Relaxed structures from a DFT study of CHNH adsorbed on Si-terminated C49-TiSi2(021) (axes a < c < b)

They can include metastable forms and reference structures, such as a clean host or a free molecule. Learned potentials proposed many of the starting structures, and made any amorphous part.

A slab (CH2NSi60Ti30), relaxed in rev-vdW-DF2 with the first 50 atoms held:
94
Lattice="11.7086 0 0 -1.6479 11.592 0 0 0 25" pbc="T T F"
Si 1.822 2.099 6
Si 10.859 4.418 6
Si 8.188 6.736 6
Si 5.517 9.055 6
Si 2.845 11.373 6
Si 8.806 2.053 6.371
Si 6.135 4.371 6.371
Si 3.464 6.689 6.371
Si 0.793 9.008 6.371
Si 9.83 11.326 6.371
Ti 7.108 0.096 7.026
Ti 4.437 2.414 7.026
Ti 1.766 4.732 7.026
Ti -0.906 7.051 7.026
Ti 8.132 9.369 7.026
Ti 11.299 2.226 7.299
Ti 8.627 4.544 7.299
Ti 5.956 6.863 7.299
Ti 3.285 9.181 7.299
Ti 0.614 11.499 7.299
Si 9.6 0.269 7.954
Si 6.929 2.587 7.954
Si 4.258 4.906 7.954
Si 1.586 7.224 7.954
Si -1.085 9.543 7.954
Si 4.876 0.222 8.325
Si 2.205 2.541 8.325
Si -0.466 4.859 8.325
Si 8.571 7.177 8.325
Si 5.9 9.496 8.325
Si 0.732 0.844 9.162
Si 9.77 3.162 9.162
Si 7.098 5.481 9.162
Si 4.427 7.799 9.162
Si 1.756 10.117 9.162
Si 7.717 0.797 9.533
Si 5.045 3.115 9.533
Si 2.374 5.434 9.533
Si -0.297 7.752 9.533
Si 8.74 10.07 9.533
Ti 3.347 1.158 10.188
Ti 0.676 3.477 10.188
Ti 9.713 5.795 10.188
Ti 7.042 8.114 10.188
Ti 4.371 10.432 10.188
Ti 10.209 0.97 10.46
Ti 7.538 3.289 10.46
Ti 4.866 5.607 10.46
Ti 2.195 7.926 10.46
Ti -0.476 10.244 10.46
Si 5.842 1.334 11.136
Si 3.17 3.654 11.136
Si 0.502 5.971 11.136
Si 9.549 8.285 11.096
Si 6.854 10.638 11.119
Si 1.148 1.326 11.534
Si 10.17 3.62 11.528
Si 7.49 5.919 11.5
Si 4.826 8.27 11.505
Si 2.179 10.602 11.504
Si 6.035 4.244 12.334
Si 3.355 6.574 12.32
Si 0.714 8.909 12.321
Si 9.743 11.236 12.336
Si 8.724 1.909 12.351
Si 7.585 8.798 12.641
Si 3.931 1.826 12.812
Si 1.244 4.135 12.822
Si 10.297 6.482 12.831
Si 4.944 11.091 12.812
Ti 5.886 6.814 13.33
Ti 3.223 9.122 13.318
Ti 0.601 11.43 13.342
Ti 11.24 2.139 13.398
Ti 8.591 4.508 13.399
Ti 10.144 9.037 13.545
Ti 6.472 2.033 13.62
Ti 3.789 4.365 13.607
Ti 1.107 6.692 13.61
Ti 7.511 11.188 13.645
Si 8.332 7.167 14.272
Si 5.763 9.334 14.303
Si 4.799 0.122 14.366
Si 2.142 2.463 14.381
Si -0.547 4.773 14.381
Si 3.532 6.784 14.636
Si 0.867 9.113 14.64
Si 8.894 2.088 14.67
Si 6.2 4.449 14.657
Si 10.041 11.442 14.732
C 8.704 10.003 15.195
N 9.041 8.556 15.288
H 9.53 8.306 16.153
H 8.359 10.364 16.178

A slab (CH2NSi60Ti30), relaxed in rev-vdW-DF2 with the first 50 atoms held:
94
Lattice="11.7086 0 0 -1.6479 11.592 0 0 0 25" pbc="T T F"
Si 1.822 2.099 6
Si 10.859 4.418 6
Si 8.188 6.736 6
Si 5.517 9.055 6
Si 2.845 11.373 6
Si 8.806 2.053 6.371
Si 6.135 4.371 6.371
Si 3.464 6.689 6.371
Si 0.793 9.008 6.371
Si 9.83 11.326 6.371
Ti 7.108 0.096 7.026
Ti 4.437 2.414 7.026
Ti 1.766 4.732 7.026
Ti -0.906 7.051 7.026
Ti 8.132 9.369 7.026
Ti 11.299 2.226 7.299
Ti 8.627 4.544 7.299
Ti 5.956 6.863 7.299
Ti 3.285 9.181 7.299
Ti 0.614 11.499 7.299
Si 9.6 0.269 7.954
Si 6.929 2.587 7.954
Si 4.258 4.906 7.954
Si 1.586 7.224 7.954
Si -1.085 9.543 7.954
Si 4.876 0.222 8.325
Si 2.205 2.541 8.325
Si -0.466 4.859 8.325
Si 8.571 7.177 8.325
Si 5.9 9.496 8.325
Si 0.732 0.844 9.162
Si 9.77 3.162 9.162
Si 7.098 5.481 9.162
Si 4.427 7.799 9.162
Si 1.756 10.117 9.162
Si 7.717 0.797 9.533
Si 5.045 3.115 9.533
Si 2.374 5.434 9.533
Si -0.297 7.752 9.533
Si 8.74 10.07 9.533
Ti 3.347 1.158 10.188
Ti 0.676 3.477 10.188
Ti 9.713 5.795 10.188
Ti 7.042 8.114 10.188
Ti 4.371 10.432 10.188
Ti 10.209 0.97 10.46
Ti 7.538 3.289 10.46
Ti 4.866 5.607 10.46
Ti 2.195 7.926 10.46
Ti -0.476 10.244 10.46
Si 5.836 1.34 11.143
Si 0.505 5.966 11.143
Si 9.538 8.291 11.137
Si 6.866 10.61 11.137
Si 3.182 3.666 11.157
Si 1.106 1.274 11.476
Si 10.167 3.643 11.492
Si 7.509 5.959 11.507
Si 4.843 8.273 11.507
Si 2.175 10.579 11.492
Si 8.686 1.94 12.314
Si 6.037 4.268 12.332
Si 3.376 6.577 12.332
Si 0.698 8.872 12.314
Si 9.719 11.198 12.337
Si 3.914 1.834 12.842
Si 1.265 4.133 12.841
Si 10.294 6.464 12.813
Si 7.623 8.783 12.812
Si 4.952 11.101 12.812
Ti 11.184 2.179 13.284
Ti 8.593 4.491 13.31
Ti 5.914 6.814 13.336
Ti 3.237 9.139 13.31
Ti 0.583 11.378 13.284
Ti 6.45 2.052 13.621
Ti 1.124 6.674 13.621
Ti 10.161 9.01 13.618
Ti 7.491 11.328 13.618
Ti 3.818 4.4 13.721
Si 1.862 2.144 14.25
Si 4.796 0.105 14.362
Si -0.569 4.763 14.362
Si 8.493 7.087 14.369
Si 5.822 9.406 14.369
Si 8.876 2.154 14.629
Si 6.299 4.485 14.636
Si 3.554 6.868 14.636
Si 0.883 9.09 14.629
Si 9.966 11.483 14.649
N 3.312 3.822 15.715
C 2.467 2.847 15.875
H 3.683 4.255 16.57
H 2.167 2.504 16.878

A slab (CH2NSi60Ti30), relaxed in rev-vdW-DF2 with the first 50 atoms held:
94
Lattice="11.7086 0 0 -1.6479 11.592 0 0 0 25" pbc="T T F"
Si 1.822 2.099 6
Si 10.859 4.418 6
Si 8.188 6.736 6
Si 5.517 9.055 6
Si 2.845 11.373 6
Si 8.806 2.053 6.371
Si 6.135 4.371 6.371
Si 3.464 6.689 6.371
Si 0.793 9.008 6.371
Si 9.83 11.326 6.371
Ti 7.108 0.096 7.026
Ti 4.437 2.414 7.026
Ti 1.766 4.732 7.026
Ti -0.906 7.051 7.026
Ti 8.132 9.369 7.026
Ti 11.299 2.226 7.299
Ti 8.627 4.544 7.299
Ti 5.956 6.863 7.299
Ti 3.285 9.181 7.299
Ti 0.614 11.499 7.299
Si 9.6 0.269 7.954
Si 6.929 2.587 7.954
Si 4.258 4.906 7.954
Si 1.586 7.224 7.954
Si -1.085 9.543 7.954
Si 4.876 0.222 8.325
Si 2.205 2.541 8.325
Si -0.466 4.859 8.325
Si 8.571 7.177 8.325
Si 5.9 9.496 8.325
Si 0.732 0.844 9.162
Si 9.77 3.162 9.162
Si 7.098 5.481 9.162
Si 4.427 7.799 9.162
Si 1.756 10.117 9.162
Si 7.717 0.797 9.533
Si 5.045 3.115 9.533
Si 2.374 5.434 9.533
Si -0.297 7.752 9.533
Si 8.74 10.07 9.533
Ti 3.347 1.158 10.188
Ti 0.676 3.477 10.188
Ti 9.713 5.795 10.188
Ti 7.042 8.114 10.188
Ti 4.371 10.432 10.188
Ti 10.209 0.97 10.46
Ti 7.538 3.289 10.46
Ti 4.866 5.607 10.46
Ti 2.195 7.926 10.46
Ti -0.476 10.244 10.46
Si 5.838 1.355 11.107
Si 3.163 3.654 11.112
Si 0.503 5.972 11.135
Si 9.545 8.293 11.127
Si 6.866 10.601 11.145
Si 1.158 1.331 11.517
Si 10.193 3.657 11.517
Si 7.517 5.967 11.513
Si 2.175 10.584 11.511
Si 4.848 8.273 11.551
Si 8.717 1.973 12.315
Si 6.05 4.281 12.317
Si 0.703 8.896 12.329
Si 9.754 11.226 12.316
Si 3.399 6.598 12.391
Si 4.923 11.164 12.741
Si 3.916 1.81 12.771
Si 1.253 4.14 12.795
Si 10.292 6.463 12.807
Si 7.624 8.749 12.827
Ti 11.255 2.179 13.331
Ti 8.57 4.506 13.344
Ti 0.578 11.429 13.333
Ti 5.904 6.77 13.413
Ti 3.248 9.158 13.421
Ti 3.78 4.288 13.541
Ti 6.456 2.06 13.595
Ti 1.108 6.676 13.598
Ti 10.161 9.003 13.604
Ti 7.522 11.391 13.58
Si 4.768 0.184 14.339
Si 2.114 2.414 14.335
Si -0.554 4.758 14.349
Si 5.902 9.625 14.307
Si 8.537 7.072 14.383
Si 8.888 2.179 14.629
Si 6.157 4.428 14.643
Si 9.928 11.425 14.629
Si 0.878 9.07 14.653
Si 3.444 6.501 14.761
C 4.548 8.812 15.275
N 4.864 7.384 15.385
H 5.36 7.082 16.232
H 4.204 9.285 16.205

A slab (CH2NSi60Ti30), relaxed in rev-vdW-DF2 with the first 50 atoms held:
94
Lattice="11.7086 0 0 -1.6479 11.592 0 0 0 25" pbc="T T F"
Si 1.822 2.099 6
Si 10.859 4.418 6
Si 8.188 6.736 6
Si 5.517 9.055 6
Si 2.845 11.373 6
Si 8.806 2.053 6.371
Si 6.135 4.371 6.371
Si 3.464 6.689 6.371
Si 0.793 9.008 6.371
Si 9.83 11.326 6.371
Ti 7.108 0.096 7.026
Ti 4.437 2.414 7.026
Ti 1.766 4.732 7.026
Ti -0.906 7.051 7.026
Ti 8.132 9.369 7.026
Ti 11.299 2.226 7.299
Ti 8.627 4.544 7.299
Ti 5.956 6.863 7.299
Ti 3.285 9.181 7.299
Ti 0.614 11.499 7.299
Si 9.6 0.269 7.954
Si 6.929 2.587 7.954
Si 4.258 4.906 7.954
Si 1.586 7.224 7.954
Si -1.085 9.543 7.954
Si 4.876 0.222 8.325
Si 2.205 2.541 8.325
Si -0.466 4.859 8.325
Si 8.571 7.177 8.325
Si 5.9 9.496 8.325
Si 0.732 0.844 9.162
Si 9.77 3.162 9.162
Si 7.098 5.481 9.162
Si 4.427 7.799 9.162
Si 1.756 10.117 9.162
Si 7.717 0.797 9.533
Si 5.045 3.115 9.533
Si 2.374 5.434 9.533
Si -0.297 7.752 9.533
Si 8.74 10.07 9.533
Ti 3.347 1.158 10.188
Ti 0.676 3.477 10.188
Ti 9.713 5.795 10.188
Ti 7.042 8.114 10.188
Ti 4.371 10.432 10.188
Ti 10.209 0.97 10.46
Ti 7.538 3.289 10.46
Ti 4.866 5.607 10.46
Ti 2.195 7.926 10.46
Ti -0.476 10.244 10.46
Si 5.835 1.326 11.117
Si 3.169 3.658 11.132
Si 0.506 5.974 11.135
Si 9.538 8.297 11.134
Si 6.87 10.608 11.132
Si 1.14 1.328 11.516
Si 10.199 3.611 11.503
Si 7.48 5.964 11.506
Si 4.85 8.272 11.518
Si 2.177 10.606 11.516
Si 3.369 6.581 12.32
Si 0.706 8.913 12.324
Si 9.732 11.224 12.327
Si 8.701 1.948 12.371
Si 6.048 4.238 12.379
Si 3.924 1.837 12.815
Si 1.257 4.147 12.812
Si 10.317 6.496 12.796
Si 7.618 8.782 12.806
Si 4.959 11.088 12.808
Ti 8.643 4.559 13.228
Ti 3.243 9.121 13.327
Ti 0.557 11.456 13.331
Ti 11.257 2.174 13.388
Ti 5.904 6.803 13.395
Ti 6.474 2.026 13.596
Ti 3.776 4.391 13.569
Ti 1.128 6.7 13.609
Ti 10.16 9.02 13.607
Ti 7.492 11.31 13.576
Si 4.765 0.089 14.313
Si 2.137 2.463 14.362
Si -0.53 4.801 14.369
Si 8.519 7.114 14.368
Si 5.828 9.402 14.36
Si 3.541 6.777 14.641
Si 0.879 9.115 14.637
Si 9.894 11.424 14.649
Si 8.986 2.514 14.741
Si 6.612 4.559 14.735
C 7.442 2.018 15.622
N 6.383 2.966 15.59
H 5.57 2.761 16.178
H 7.336 1.207 16.347

A slab (CH2NSi60Ti30), relaxed in rev-vdW-DF2 with the first 50 atoms held:
94
Lattice="11.7086 0 0 -1.6479 11.592 0 0 0 25" pbc="T T F"
Si 1.822 2.099 6
Si 10.859 4.418 6
Si 8.188 6.736 6
Si 5.517 9.055 6
Si 2.845 11.373 6
Si 8.806 2.053 6.371
Si 6.135 4.371 6.371
Si 3.464 6.689 6.371
Si 0.793 9.008 6.371
Si 9.83 11.326 6.371
Ti 7.108 0.096 7.026
Ti 4.437 2.414 7.026
Ti 1.766 4.732 7.026
Ti -0.906 7.051 7.026
Ti 8.132 9.369 7.026
Ti 11.299 2.226 7.299
Ti 8.627 4.544 7.299
Ti 5.956 6.863 7.299
Ti 3.285 9.181 7.299
Ti 0.614 11.499 7.299
Si 9.6 0.269 7.954
Si 6.929 2.587 7.954
Si 4.258 4.906 7.954
Si 1.586 7.224 7.954
Si -1.085 9.543 7.954
Si 4.876 0.222 8.325
Si 2.205 2.541 8.325
Si -0.466 4.859 8.325
Si 8.571 7.177 8.325
Si 5.9 9.496 8.325
Si 0.732 0.844 9.162
Si 9.77 3.162 9.162
Si 7.098 5.481 9.162
Si 4.427 7.799 9.162
Si 1.756 10.117 9.162
Si 7.717 0.797 9.533
Si 5.045 3.115 9.533
Si 2.374 5.434 9.533
Si -0.297 7.752 9.533
Si 8.74 10.07 9.533
Ti 3.347 1.158 10.188
Ti 0.676 3.477 10.188
Ti 9.713 5.795 10.188
Ti 7.042 8.114 10.188
Ti 4.371 10.432 10.188
Ti 10.209 0.97 10.46
Ti 7.538 3.289 10.46
Ti 4.866 5.607 10.46
Ti 2.195 7.926 10.46
Ti -0.476 10.244 10.46
Si 5.842 1.353 11.114
Si 3.163 3.658 11.108
Si 0.505 5.972 11.135
Si 9.553 8.291 11.121
Si 6.856 10.602 11.155
Si 1.153 1.332 11.519
Si 10.189 3.652 11.519
Si 7.52 5.966 11.51
Si 4.832 8.278 11.542
Si 2.169 10.597 11.507
Si 8.716 1.962 12.323
Si 6.052 4.292 12.327
Si 0.714 8.897 12.326
Si 9.746 11.227 12.322
Si 3.403 6.605 12.406
Si 3.914 1.825 12.758
Si 1.259 4.141 12.793
Si 10.305 6.46 12.808
Si 7.7 8.755 12.764
Si 4.927 11.165 12.751
Ti 11.252 2.18 13.339
Ti 8.57 4.511 13.35
Ti 0.577 11.438 13.339
Ti 5.926 6.837 13.405
Ti 3.239 9.186 13.394
Ti 3.792 4.303 13.535
Ti 6.452 2.076 13.601
Ti 1.129 6.672 13.598
Ti 10.181 9.008 13.605
Ti 7.506 11.354 13.611
Si 4.739 0.217 14.331
Si 2.126 2.423 14.339
Si 5.88 9.483 14.255
Si -0.544 4.758 14.354
Si 8.544 7.087 14.367
Si 8.883 2.164 14.637
Si 9.924 11.427 14.637
Si 6.158 4.468 14.659
Si 0.894 9.063 14.652
Si 3.519 6.491 14.81
N 4.459 9.054 15.255
C 4.874 7.633 15.365
H 4.182 9.529 16.121
H 5.441 7.398 16.278
